Relaxed crystal structures

Ba2CdAs2 (Cmc21), relaxed in PBE:
{"group": "Cmc2_1", "cell": {"a": 4.63, "b": 17.541, "c": 8.192}, "sites": [["Ba", "4a", 0, 0.0386, 0], ["Ba", "4a", 0, 0.2041, 0.3427], ["Cd", "4a", 0, 0.4057, 0.1511], ["As", "4a", 0, 0.1722, 0.7315], ["As", "4a", 0, 0.4395, 0.8016]]}

Ba2CdSb2 (Cmc21), relaxed in PBE:
{"group": "Cmc2_1", "cell": {"a": 4.93, "b": 18.478, "c": 8.528}, "sites": [["Ba", "4a", 0, 0.0321, 0], ["Ba", "4a", 0, 0.2057, 0.3359], ["Cd", "4a", 0, 0.4086, 0.1519], ["Sb", "4a", 0, 0.1695, 0.7328], ["Sb", "4a", 0, 0.4359, 0.794]]}

Cs2CdTe2 (Cmc21), relaxed in PBE:
{"group": "Cmc2_1", "cell": {"a": 5.045, "b": 19.563, "c": 9.435}, "sites": [["Cs", "4a", 0, 0.053, 0], ["Cs", "4a", 0, 0.2053, 0.2964], ["Cd", "4a", 0, 0.4222, 0.129], ["Te", "4a", 0, 0.1547, 0.6726], ["Te", "4a", 0, 0.4497, 0.8055]]}

Cs2BaTe2 (Cmc21), relaxed in PBE:
{"group": "Cmc2_1", "cell": {"a": 5.538, "b": 21.072, "c": 9.833}, "sites": [["Cs", "4a", 0, 0.053, 0], ["Cs", "4a", 0, 0.2002, 0.3157], ["Ba", "4a", 0, 0.4084, 0.1298], ["Te", "4a", 0, 0.1747, 0.7081], ["Te", "4a", 0, 0.4499, 0.7967]]}

Cs3NaTe (Cmc21), relaxed in PBE:
{"group": "Cmc2_1", "cell": {"a": 5.543, "b": 24.941, "c": 9.853}, "sites": [["Cs", "4a", 0, 0.0281, 0], ["Cs", "4a", 0, 0.1561, 0.2783], ["Cs", "4a", 0, 0.4047, 0.1575], ["Na", "4a", 0, 0.2074, 0.8357], ["Te", "4a", 0, 0.451, 0.7916]]}

Cs3AgTe (Cmc21), relaxed in PBE:
{"group": "Cmc2_1", "cell": {"a": 5.446, "b": 22.218, "c": 9.768}, "sites": [["Cs", "4a", 0, 0.0318, 0], ["Cs", "4a", 0, 0.1787, 0.261], ["Cs", "4a", 0, 0.3936, 0.1636], ["Ag", "4a", 0, 0.1947, 0.8434], ["Te", "4a", 0, 0.4437, 0.7936]]}

Cs2CaTe2 (Cmc21), relaxed in PBE:
{"group": "Cmc2_1", "cell": {"a": 5.283, "b": 19.972, "c": 9.642}, "sites": [["Cs", "4a", 0, 0.0551, 0], ["Cs", "4a", 0, 0.2022, 0.302], ["Ca", "4a", 0, 0.4156, 0.1209], ["Te", "4a", 0, 0.1614, 0.6804], ["Te", "4a", 0, 0.4531, 0.8041]]}

Cs2PbTe2 (Cmc21), relaxed in PBE:
{"group": "Cmc2_1", "cell": {"a": 5.39, "b": 20.146, "c": 9.633}, "sites": [["Cs", "4a", 0, 0.0466, 0], ["Cs", "4a", 0, 0.2021, 0.3117], ["Pb", "4a", 0, 0.414, 0.1312], ["Te", "4a", 0, 0.1647, 0.6947], ["Te", "4a", 0, 0.446, 0.8048]]}

Cs3AuTe (Cmc21), relaxed in PBE:
{"group": "Cmc2_1", "cell": {"a": 5.396, "b": 21.726, "c": 9.603}, "sites": [["Cs", "4a", 0, 0.033, 0], ["Cs", "4a", 0, 0.1852, 0.2564], ["Cs", "4a", 0, 0.3919, 0.1711], ["Au", "4a", 0, 0.1915, 0.841], ["Te", "4a", 0, 0.4401, 0.7943]]}

Cs2KAgTe (Cmc21), relaxed in PBE:
{"group": "Cmc2_1", "cell": {"a": 5.164, "b": 22.053, "c": 9.447}, "sites": [["K", "4a", 0, 0.0265, 0], ["Cs", "4a", 0, 0.1746, 0.2563], ["Cs", "4a", 0, 0.3873, 0.1599], ["Ag", "4a", 0, 0.1981, 0.8611], ["Te", "4a", 0, 0.4525, 0.7868]]}
